Relaxed surfaces of SnCaK2O4 (Pbcm)

Miller indices refer to the conventional cell with roughly a = 6.7 Å, b = 5.7 Å, c = 12.3 Å. A slab's termination, or an adsorbate's site, needn't be the most stable one. Unless it was free, the lattice is the bulk crystal's, which may come from another functional.

A (011) slab (8 Ca, 16 K, 32 O and 8 Sn atoms), relaxed in r2SCAN+rVV10:
64
Lattice="6.7076 0 0 0 13.4988 0 0 0 26.1005" pbc="T T F"
O 0.561 1.218 8.052
O 4.41 13.251 8.098
K 0.819 10.896 8.433
K 4.197 10.812 8.49
O 6.086 8.675 8.745
O 2.354 8.81 9.014
Ca 2.515 0.529 9.055
Sn 5.839 0.554 9.228
K 0.769 3.773 9.198
Ca 4.198 7.453 9.202
K 4.191 4.062 9.375
O 2.306 5.987 9.369
Sn 0.863 7.459 9.359
O 6.034 5.942 9.66
O 4.347 1.527 10.283
O 2.315 12.195 10.431
O 6.049 12.308 10.364
O 0.714 1.169 10.732
K 5.884 9.795 11.292
O 0.715 7.594 11.408
K 2.543 9.764 11.449
O 4.378 7.571 11.495
Ca 4.16 12.887 11.702
Sn 5.862 6.142 11.776
Ca 2.537 6.15 11.774
Sn 0.87 12.901 11.776
O 4.356 4.74 11.97
K 2.508 2.62 12.059
K 5.861 2.57 12.201
O 0.705 4.731 12.209
O 2.389 0.088 13.026
O 0.73 11.147 12.954
O 4.319 11.006 13.075
O 5.977 13.446 13.147
O 6.002 6.363 13.891
K 0.847 8.524 13.9
K 4.2 8.474 14.041
O 2.352 6.354 14.131
Ca 4.17 4.944 14.327
Sn 0.845 4.952 14.324
Sn 5.837 11.693 14.324
Ca 2.547 11.706 14.398
O 2.33 3.523 14.606
K 4.165 1.33 14.652
O 5.992 3.5 14.692
K 0.823 1.299 14.808
O 5.993 9.925 15.369
O 0.658 12.286 15.736
O 4.393 12.398 15.67
O 2.361 9.567 15.817
O 0.674 5.153 16.441
Sn 5.844 3.635 16.742
O 4.402 5.107 16.732
K 2.516 7.033 16.726
Ca 2.509 3.641 16.899
K 5.939 7.321 16.903
Sn 0.869 10.54 16.873
Ca 4.193 10.565 17.045
O 4.353 2.284 17.087
O 0.621 2.419 17.356
K 2.511 0.282 17.61
K 5.888 0.198 17.668
O 6.146 9.876 18.048
O 2.297 11.342 18.003

A (001) slab (4 Ca, 8 K, 16 O and 4 Sn atoms), relaxed in r2SCAN+rVV10:
32
Lattice="5.6971 0 0 0 6.7076 0 0 0 27.7977" pbc="T T F"
K 5.116 0.489 8.009
K 2.528 2.781 8.092
O 0.598 2.246 9.574
O 3.259 0.718 9.718
O 3.461 4.371 9.68
O 0.393 5.993 9.811
Sn 1.435 0.814 10.831
Ca 1.397 4.181 10.788
Ca 4.302 2.536 10.854
Sn 4.265 5.844 10.86
O 2.454 5.996 11.943
O 5.297 0.701 11.956
O 2.227 2.331 11.991
O 5.098 4.358 12.055
K 3.378 0.827 13.895
K 0.363 2.534 13.896
K 3.211 4.174 13.902
K 0.53 5.88 13.903
O 2.25 2.35 15.743
O 5.076 4.377 15.807
O 2.448 6.006 15.842
O 5.302 0.711 15.855
Sn 1.416 0.863 16.938
Ca 1.454 4.172 16.944
Ca 4.245 2.526 17.01
Sn 4.283 5.894 16.966
O 3.242 0.714 17.987
O 0.612 2.336 18.118
O 0.411 5.99 18.079
O 3.447 4.462 18.224
K 5.376 3.927 19.706
K 2.267 6.219 19.789

A (110) slab (12 Ca, 24 K, 48 O and 12 Sn atoms), relaxed in r2SCAN+rVV10:
96
Lattice="8.8005 0 0 0 12.2377 0 0 0 28.8338" pbc="T T F"
K 2.985 3.059 7.535
O 4.468 1.062 8.198
O 4.468 5.057 8.198
Ca 6.445 6.217 8.574
Ca 6.445 12.139 8.574
K 1.312 9.178 8.725
K 8.675 3.059 8.751
O 8.354 7.309 9.057
O 8.354 11.048 9.057
O 1.626 1.185 9.342
O 1.626 4.934 9.342
Sn 3.438 0.22 9.7
Sn 3.438 5.899 9.7
K 5.429 3.059 9.788
O 5.007 7.243 9.916
O 5.007 11.114 9.916
O 7.391 1.218 10.174
O 7.391 4.901 10.174
K 6.975 9.178 10.19
Sn 0.276 0.009 10.516
Sn 0.276 6.11 10.516
O 2.138 7.195 10.726
O 2.138 11.162 10.726
K 2.131 3.059 11.118
O 4.051 1.275 11.307
O 4.051 4.844 11.307
K 3.935 9.178 11.251
Ca 5.966 0.012 11.756
Ca 5.966 6.106 11.756
K 7.811 3.059 12.105
O 8.004 7.195 12.062
O 8.004 11.162 12.062
K 0.939 9.178 12.233
O 0.778 1.095 12.349
O 0.778 5.024 12.349
Ca 2.844 6.124 12.832
Ca 2.844 12.233 12.832
K 4.816 3.059 13.155
O 4.776 7.293 13.389
K 6.654 9.178 13.424
O 4.776 11.064 13.389
O 6.688 1.112 13.684
O 6.688 5.007 13.684
Sn 8.524 6.122 13.842
Sn 8.524 12.235 13.842
K 1.699 3.059 14.201
O 1.39 7.312 14.173
O 1.39 11.044 14.173
K 3.414 9.178 14.632
O 3.722 1.194 14.661
O 3.722 4.925 14.661
Sn 5.389 0.003 14.992
Sn 5.389 6.116 14.992
O 7.225 7.231 15.15
O 7.225 11.126 15.15
O 0.336 1.174 15.445
K 7.259 3.059 15.41
O 0.336 4.945 15.445
K 0.296 9.178 15.679
Ca 2.269 0.005 16.002
Ca 2.269 6.114 16.002
O 4.334 7.214 16.484
O 4.334 11.142 16.484
K 4.173 3.059 16.601
K 6.102 9.178 16.729
O 5.909 1.076 16.771
O 5.909 5.043 16.771
Ca 7.947 6.131 17.078
Ca 7.947 12.225 17.078
O 1.061 7.394 17.527
O 1.061 10.963 17.527
K 1.178 3.059 17.583
K 2.981 9.178 17.716
O 2.975 1.076 18.108
O 2.975 5.043 18.108
Sn 4.836 6.127 18.318
Sn 4.836 12.229 18.318
K 6.938 3.059 18.644
O 6.522 7.337 18.66
O 6.522 11.02 18.66
O 0.105 1.124 18.918
O 0.105 4.995 18.918
K 8.484 9.178 19.046
Sn 1.674 6.339 19.134
Sn 1.674 12.017 19.134
O 3.487 7.303 19.491
O 3.487 11.053 19.491
O 5.559 1.19 19.777
O 5.559 4.929 19.777
K 3.801 3.059 20.108
K 5.238 9.178 20.083
Ca 7.468 0.098 20.26
Ca 7.468 6.021 20.26
O 0.644 7.181 20.636
O 0.644 11.176 20.636
K 2.127 9.178 21.298

A (010) slab (8 Ca, 16 K, 32 O and 8 Sn atoms), relaxed in r2SCAN+rVV10 with the first 32 atoms held:
64
Lattice="6.7076 0 0 0 12.2377 0 0 0 28.0195" pbc="T T F"
K 2.532 3.059 11.525
O 6.006 7.222 11.558
O 6.006 11.135 11.558
K 5.89 3.059 11.694
O 2.334 7.312 11.767
O 2.334 11.045 11.767
Sn 0.845 0 12.585
Ca 4.174 0 12.585
Sn 0.845 6.119 12.585
Ca 4.174 6.119 12.585
O 2.334 1.193 13.404
O 2.334 4.926 13.404
K 5.89 9.178 13.477
O 6.006 1.103 13.613
O 6.006 5.016 13.613
K 2.532 9.178 13.646
K 4.176 3.059 14.374
O 0.702 7.222 14.407
O 0.702 11.135 14.407
K 0.818 3.059 14.542
O 4.374 7.312 14.616
O 4.374 11.045 14.616
Ca 2.534 0 15.434
Sn 5.863 0 15.434
Ca 2.534 6.119 15.434
Sn 5.863 6.119 15.434
O 4.374 1.193 16.252
O 4.374 4.926 16.252
K 0.818 9.178 16.326
O 0.702 1.103 16.461
O 0.702 5.016 16.461
K 4.176 9.178 16.494
K 5.873 9.178 7.694
K 2.566 9.178 7.922
O 0.638 7.16 8.746
O 0.638 11.196 8.746
O 4.34 7.394 8.93
O 4.34 10.963 8.93
Ca 2.512 6.154 9.712
Ca 2.512 12.202 9.712
Sn 5.852 6.261 9.785
Sn 5.852 12.095 9.785
O 4.399 1.1 10.483
O 4.399 5.019 10.483
K 0.818 9.178 10.64
O 0.699 1.056 10.762
O 0.699 5.063 10.762
K 4.16 9.178 10.853
K 2.548 3.059 17.166
O 6.009 7.175 17.258
O 6.009 11.182 17.258
K 5.89 3.059 17.38
O 2.309 7.219 17.536
O 2.309 11.138 17.536
Sn 0.856 0.143 18.235
Sn 0.856 5.976 18.235
Ca 4.195 0.035 18.308
Ca 4.195 6.083 18.308
O 2.368 1.275 19.089
O 2.368 4.844 19.089
O 6.069 1.041 19.273
O 6.069 5.077 19.273
K 4.142 3.059 20.098
K 0.834 3.059 20.326

A (210) slab (16 Ca, 32 K, 64 O and 16 Sn atoms), relaxed in r2SCAN+rVV10 with the first 56 atoms held:
128
Lattice="12.2377 0 0 0 13.222 0 0 0 28.2245" pbc="T T F"
K 9.178 2.411 11.692
K 9.178 5.88 11.746
K 9.178 12.348 11.657
O 1.193 5.571 11.794
O 4.926 5.571 11.794
K 9.178 9.169 11.774
O 1.103 2.469 11.861
O 5.016 2.469 11.861
Sn 0 0.799 12.673
Sn 6.119 0.799 12.673
Sn 0 4.111 12.662
Sn 6.119 4.111 12.662
Ca 0 7.422 12.652
Ca 6.119 7.422 12.652
Ca 0 10.709 12.683
Ca 6.119 10.709 12.683
O 7.222 2.441 13.473
O 11.135 2.441 13.473
O 7.312 12.56 13.541
O 11.045 12.56 13.541
K 3.059 2.499 13.642
K 3.059 8.962 13.56
K 3.059 12.251 13.588
O 7.222 5.608 13.709
O 11.135 5.608 13.709
K 3.059 5.784 13.678
O 7.312 9.071 13.854
O 11.045 9.071 13.854
O 1.193 0.749 14.371
O 4.926 0.749 14.371
K 9.178 4.036 14.547
O 1.103 4.211 14.516
O 5.016 4.211 14.516
K 9.178 7.32 14.582
K 9.178 10.79 14.636
K 9.178 0.857 14.664
O 1.193 10.481 14.684
O 4.926 10.481 14.684
O 1.103 7.378 14.751
O 5.016 7.378 14.751
Ca 0 12.332 15.542
Ca 6.119 12.332 15.542
Ca 0 2.397 15.573
Ca 6.119 2.397 15.573
Sn 0 5.708 15.563
Sn 6.119 5.708 15.563
Sn 0 9.02 15.552
Sn 6.119 9.02 15.552
O 7.312 4.248 16.431
O 11.045 4.248 16.431
O 7.222 7.351 16.364
O 11.135 7.351 16.364
K 3.059 0.65 16.451
K 3.059 3.939 16.479
K 3.059 7.408 16.532
K 3.059 10.693 16.568
K 3.059 2.515 7.767
K 3.059 5.807 7.814
K 3.059 9.156 7.754
K 3.059 12.359 7.751
O 1.245 4.114 8.772
O 4.874 4.114 8.772
O 1.211 7.721 8.846
O 4.908 7.721 8.846
O 1.144 0.55 8.861
O 4.975 0.55 8.861
O 1.178 10.766 8.979
O 4.941 10.766 8.979
Ca 0.051 2.527 9.736
Ca 6.068 2.527 9.736
Ca 0.077 5.772 9.746
Ca 6.042 5.772 9.746
Sn 0.215 9.103 9.902
Sn 5.903 9.103 9.902
Sn 0.209 12.371 9.918
Sn 5.91 12.371 9.918
O 7.111 10.785 10.501
O 11.246 10.785 10.501
O 7.213 7.735 10.617
O 11.143 7.735 10.617
K 3.059 4.066 10.736
O 7.119 0.614 10.799
O 11.237 0.614 10.799
K 3.059 0.967 10.766
K 3.059 7.275 10.766
K 3.059 10.779 10.822
O 7.26 4.145 10.956
O 11.097 4.145 10.956
O 1.27 9.111 11.631
O 4.849 9.111 11.631
O 1.217 12.508 11.705
O 4.902 12.508 11.705
O 7.336 10.533 16.52
O 11.021 10.533 16.52
O 7.389 0.708 16.594
O 10.967 0.708 16.594
O 1.141 5.674 17.268
O 4.978 5.674 17.268
O 1 9.206 17.425
O 5.119 9.206 17.425
K 9.178 12.262 17.403
K 9.178 2.544 17.458
K 9.178 5.754 17.488
K 9.178 8.852 17.459
O 1.094 2.084 17.607
O 5.025 2.084 17.607
O 0.992 12.256 17.723
O 5.127 12.256 17.723
Sn 6.334 0.716 18.323
Sn 12.022 0.716 18.323
Sn 6.328 10.67 18.307
Sn 12.029 10.67 18.307
Ca 6.196 4.047 18.479
Ca 12.161 4.047 18.479
Ca 6.17 7.293 18.488
Ca 12.187 7.293 18.488
O 7.296 12.275 19.246
O 11.06 12.275 19.246
O 7.33 2.098 19.378
O 11.027 2.098 19.378
O 7.262 9.269 19.364
O 11.094 9.269 19.364
O 7.364 5.705 19.453
O 10.993 5.705 19.453
K 9.178 4.012 20.41
K 9.178 0.663 20.471
K 9.178 7.304 20.458
K 9.178 10.683 20.474

A (100) slab (8 Ca, 16 K, 32 O and 8 Sn atoms), relaxed in r2SCAN+rVV10:
64
Lattice="5.6971 0 0 0 12.2377 0 0 0 27.5718" pbc="T T F"
K 4.576 3.059 7.173
K 3.97 9.178 7.173
O 2.958 1.081 7.709
O 2.958 5.038 7.709
O 5.588 7.2 7.709
O 5.588 11.157 7.709
Sn 1.424 0 8.219
Sn 1.424 6.119 8.219
Ca 4.273 0 9.514
O 0.502 1.239 9.502
K 2.388 3.059 9.517
O 0.502 4.88 9.502
Ca 4.273 6.119 9.514
O 2.347 7.358 9.502
K 0.46 9.178 9.517
O 2.347 10.999 9.502
K 5.269 3.059 11.223
K 3.277 9.178 11.223
Ca 1.424 0 11.344
Ca 1.424 6.119 11.344
O 3.435 1.167 11.417
O 3.435 4.952 11.417
O 5.111 7.285 11.417
O 5.111 11.071 11.417
Sn 4.273 0 12.91
K 2.304 3.059 12.935
Sn 4.273 6.119 12.91
K 0.544 9.178 12.935
O 0.388 1.109 13.111
O 0.388 5.01 13.111
O 2.461 7.227 13.111
O 2.461 11.129 13.111
O 3.236 1.109 14.461
O 3.236 5.01 14.461
O 5.309 7.227 14.461
O 5.309 11.129 14.461
K 5.153 3.059 14.637
K 3.393 9.178 14.637
Sn 1.424 0 14.662
Sn 1.424 6.119 14.662
Ca 4.273 0 16.228
O 0.586 1.167 16.155
O 0.586 4.952 16.155
Ca 4.273 6.119 16.228
O 2.262 7.285 16.155
O 2.262 11.071 16.155
K 2.42 3.059 16.349
K 0.429 9.178 16.349
Ca 1.424 0 18.058
O 3.35 1.239 18.07
K 5.237 3.059 18.055
O 3.35 4.88 18.07
Ca 1.424 6.119 18.058
O 5.195 7.358 18.07
K 3.309 9.178 18.055
O 5.195 10.999 18.07
Sn 4.273 0 19.353
Sn 4.273 6.119 19.353
O 0.109 1.081 19.862
O 0.109 5.038 19.862
O 2.739 7.2 19.862
O 2.739 11.157 19.862
K 1.727 3.059 20.399
K 1.121 9.178 20.399

A (001) slab (8 Ca, 16 K, 32 O and 8 Sn atoms), relaxed in r2SCAN+rVV10 with the first 36 atoms held:
64
Lattice="5.6971 0 0 0 6.7076 0 0 0 40.0354" pbc="T T F"
K 3.381 0.818 13.899
K 0.364 2.532 13.899
K 3.213 4.176 13.899
K 0.533 5.89 13.899
O 2.243 2.334 15.765
O 5.091 4.374 15.765
O 5.3 0.702 15.856
O 2.451 6.006 15.856
Sn 1.424 0.845 16.958
Ca 4.273 2.534 16.958
Ca 1.424 4.174 16.958
Sn 4.273 5.863 16.958
O 3.246 0.702 18.061
O 0.397 6.006 18.061
O 0.606 2.334 18.151
O 3.455 4.374 18.151
K 5.164 0.818 20.018
K 2.484 2.532 20.018
K 5.333 4.176 20.018
K 2.316 5.89 20.018
O 0.606 2.334 21.884
O 3.455 4.374 21.884
O 3.246 0.702 21.974
O 0.397 6.006 21.974
Sn 1.424 0.845 23.077
Ca 4.273 2.534 23.077
Ca 1.424 4.174 23.077
Sn 4.273 5.863 23.077
O 5.3 0.702 24.18
O 2.451 6.006 24.18
O 2.243 2.334 24.27
O 5.091 4.374 24.27
K 3.381 0.818 26.137
K 0.364 2.532 26.137
K 3.213 4.176 26.137
K 0.533 5.89 26.137
K 5.116 0.489 8.009
K 2.528 2.781 8.092
O 0.599 2.246 9.574
O 3.26 0.718 9.718
O 3.461 4.371 9.68
O 0.394 5.993 9.811
Sn 1.435 0.814 10.831
Ca 1.397 4.181 10.788
Ca 4.302 2.536 10.854
Sn 4.265 5.844 10.86
O 2.454 5.996 11.943
O 5.297 0.701 11.956
O 2.228 2.331 11.991
O 5.099 4.358 12.055
O 2.25 2.35 27.981
O 5.076 4.377 28.045
O 5.303 0.711 28.093
O 2.448 6.006 28.079
Sn 1.416 0.863 29.175
Ca 4.246 2.526 29.248
Ca 1.454 4.172 29.182
Sn 4.284 5.894 29.204
O 3.242 0.714 30.224
O 0.411 5.99 30.317
O 0.613 2.336 30.355
O 3.447 4.462 30.462
K 5.377 3.927 31.943
K 2.268 6.219 32.026

A (011) slab (12 Ca, 24 K, 48 O and 12 Sn atoms), relaxed in r2SCAN+rVV10 with the first 42 atoms held:
96
Lattice="6.7076 0 0 0 13.4988 0 0 0 31.2653" pbc="T T F"
K 2.532 2.62 12.089
K 5.89 2.549 12.242
O 0.702 4.715 12.225
O 0.702 11.129 12.945
O 2.334 0.135 13.004
O 4.374 10.959 13.096
O 6.006 13.464 13.156
O 6.006 6.379 13.876
K 0.818 8.546 13.859
K 4.176 8.474 14.011
O 2.334 6.373 14.103
Sn 0.845 4.946 14.341
Ca 4.174 4.946 14.341
Ca 2.534 11.695 14.341
Sn 5.863 11.695 14.341
O 2.334 3.519 14.58
K 4.176 1.418 14.672
K 0.818 1.347 14.824
O 6.006 3.513 14.807
O 6.006 9.927 15.527
O 4.374 12.432 15.587
O 2.334 9.757 15.679
O 0.702 12.262 15.738
K 5.89 7.343 16.441
O 0.702 5.177 16.458
K 2.532 7.272 16.594
O 4.374 5.171 16.686
Ca 2.534 3.744 16.924
Sn 5.863 3.744 16.924
Sn 0.845 10.493 16.924
Ca 4.174 10.493 16.924
O 4.374 2.317 17.162
K 2.532 0.215 17.254
K 5.89 0.144 17.407
O 0.702 2.311 17.39
O 0.702 8.725 18.11
O 2.334 11.229 18.169
O 4.374 8.555 18.261
O 6.006 11.059 18.32
O 6.006 3.975 19.04
K 0.818 6.141 19.023
K 4.176 6.07 19.176
O 0.558 1.175 8.033
O 4.396 13.244 8.1
K 0.825 10.89 8.43
K 4.202 10.799 8.468
O 6.091 8.659 8.732
O 2.36 8.8 9.008
Ca 2.507 0.519 9.064
Sn 5.831 0.547 9.224
K 0.771 3.749 9.208
Ca 4.202 7.434 9.197
K 4.196 4.041 9.389
O 2.309 5.972 9.362
Sn 0.868 7.444 9.351
O 6.039 5.926 9.657
O 4.348 1.509 10.301
O 6.035 12.304 10.369
O 2.313 12.186 10.452
O 0.701 1.174 10.708
K 5.884 9.788 11.258
O 0.72 7.585 11.398
K 2.55 9.751 11.436
O 4.379 7.559 11.489
Ca 4.16 12.895 11.724
Ca 2.537 6.129 11.775
Sn 5.867 6.127 11.773
Sn 0.851 12.909 11.768
O 4.367 4.724 11.974
O 2.341 3.966 19.291
Sn 0.841 2.563 19.492
Ca 4.171 2.561 19.49
Ca 2.548 9.294 19.541
Sn 5.856 9.279 19.497
O 2.328 1.131 19.776
K 4.158 12.438 19.829
O 5.988 1.105 19.868
K 0.823 12.4 20.007
O 6.007 7.516 20.558
O 4.395 10.003 20.813
O 0.672 9.885 20.896
O 2.36 7.181 20.964
O 0.668 2.764 21.609
Sn 5.84 1.246 21.915
O 4.399 2.718 21.904
K 2.512 4.649 21.876
Sn 0.877 8.143 22.042
Ca 2.506 1.256 22.068
K 5.936 4.941 22.057
Ca 4.201 8.171 22.201
O 4.348 13.389 22.257
O 0.616 0.031 22.534
K 5.882 11.299 22.835
K 2.506 11.389 22.798
O 6.15 7.515 23.232
O 2.311 8.945 23.165

A (110) slab (20 Ca, 40 K, 80 O and 20 Sn atoms), relaxed in r2SCAN+rVV10 with the first 64 atoms held:
160
Lattice="8.8005 0 0 0 12.2377 0 0 0 37.5183" pbc="T T F"
O 3.726 1.193 14.615
O 3.726 4.926 14.615
K 3.419 9.178 14.672
Sn 5.391 0 14.956
Sn 5.391 6.119 14.956
O 7.234 7.222 15.174
O 7.234 11.135 15.174
K 7.235 3.059 15.352
O 0.327 1.193 15.466
O 0.327 4.926 15.466
K 0.321 9.178 15.778
Ca 2.259 0 16.033
Ca 2.259 6.119 16.033
O 4.321 7.222 16.436
O 4.321 11.135 16.436
K 4.144 3.059 16.465
O 5.904 1.103 16.74
O 5.904 5.016 16.74
K 6.081 9.178 16.712
Ca 7.966 0 17.143
Ca 7.966 6.119 17.143
K 1.103 3.059 17.398
O 1.097 7.312 17.71
O 1.097 11.045 17.71
K 2.99 9.178 17.824
O 2.991 1.103 18.002
O 2.991 5.016 18.002
Sn 4.834 0 18.22
Sn 4.834 6.119 18.22
K 6.806 3.059 18.504
O 6.499 7.312 18.561
O 6.499 11.045 18.561
O 0.038 1.193 18.957
O 0.038 4.926 18.957
K 8.531 9.178 19.014
Sn 1.703 0 19.298
Sn 1.703 6.119 19.298
O 3.546 7.222 19.516
O 3.546 11.135 19.516
K 3.547 3.059 19.695
O 5.44 1.193 19.808
O 5.44 4.926 19.808
K 5.434 9.178 20.12
Ca 7.372 0 20.376
Ca 7.372 6.119 20.376
K 0.456 3.059 20.807
O 0.632 7.222 20.779
O 0.632 11.135 20.779
O 2.216 1.103 21.082
O 2.216 5.016 21.082
K 2.393 9.178 21.054
Ca 4.277 0 21.485
Ca 4.277 6.119 21.485
K 6.216 3.059 21.74
O 6.21 7.312 22.052
O 6.21 11.045 22.052
K 8.102 9.178 22.166
O 8.103 1.103 22.344
O 8.103 5.016 22.344
Sn 1.146 0 22.563
Sn 1.146 6.119 22.563
K 3.118 3.059 22.847
O 2.811 7.312 22.903
O 2.811 11.045 22.903
K 2.983 3.059 7.53
O 4.463 1.061 8.195
O 4.463 5.057 8.195
Ca 6.443 6.219 8.568
Ca 6.443 12.138 8.568
K 1.311 9.178 8.74
K 8.675 3.059 8.751
O 8.348 7.31 9.063
O 8.348 11.047 9.063
O 1.621 1.181 9.346
O 1.621 4.938 9.346
Sn 3.435 0.215 9.697
Sn 3.435 5.904 9.697
K 5.425 3.059 9.779
O 5.004 7.247 9.905
O 5.004 11.11 9.905
O 7.39 1.217 10.174
O 7.39 4.902 10.174
K 6.973 9.178 10.198
Sn 0.273 0.005 10.523
Sn 0.273 6.114 10.523
O 2.134 7.199 10.728
O 2.134 11.158 10.728
K 2.133 3.059 11.112
O 4.048 1.267 11.302
O 4.048 4.851 11.302
K 3.941 9.178 11.261
Ca 5.969 0.004 11.743
Ca 5.969 6.115 11.743
K 7.816 3.059 12.092
O 8.01 7.195 12.073
O 8.01 11.162 12.073
K 0.943 9.178 12.259
O 0.78 1.091 12.362
O 0.78 5.028 12.362
Ca 2.839 6.139 12.834
Ca 2.839 12.217 12.834
K 4.818 3.059 13.111
O 4.785 7.309 13.368
K 6.679 9.178 13.444
O 4.785 11.048 13.368
O 6.689 1.106 13.668
O 6.689 5.013 13.668
Sn 8.525 6.121 13.863
Sn 8.525 12.235 13.863
K 1.695 3.059 14.165
O 1.38 7.322 14.209
O 1.38 11.035 14.209
O 5.156 1.203 23.31
O 5.156 4.916 23.31
K 4.842 9.178 23.353
Sn 6.812 0.003 23.655
Sn 6.812 6.116 23.655
O 8.648 7.225 23.85
O 8.648 11.131 23.85
O 1.752 1.19 24.15
K 8.659 3.059 24.074
O 1.752 4.929 24.15
K 1.719 9.178 24.407
Ca 3.698 0.02 24.684
Ca 3.698 6.099 24.684
O 5.757 7.21 25.156
O 5.757 11.146 25.156
K 5.594 3.059 25.26
O 7.327 1.076 25.446
O 7.327 5.043 25.446
K 7.521 9.178 25.426
Ca 0.568 6.123 25.775
Ca 0.568 12.234 25.775
O 2.489 7.386 26.216
O 2.489 10.97 26.216
K 2.596 3.059 26.257
K 4.404 9.178 26.407
O 4.403 1.08 26.79
O 4.403 5.039 26.79
Sn 6.263 6.123 26.995
Sn 6.263 12.233 26.995
K 8.364 3.059 27.32
O 7.947 7.336 27.344
O 7.947 11.02 27.344
O 1.533 1.128 27.614
O 1.533 4.991 27.614
K 1.112 9.178 27.739
Sn 3.102 6.334 27.821
Sn 3.102 12.022 27.821
O 4.916 7.299 28.172
O 4.916 11.057 28.172
O 6.989 1.191 28.455
O 6.989 4.928 28.455
K 5.226 3.059 28.778
K 6.662 9.178 28.767
Ca 0.093 0.1 28.95
Ca 0.093 6.019 28.95
O 2.074 7.18 29.323
O 2.074 11.176 29.323
K 3.554 9.178 29.988
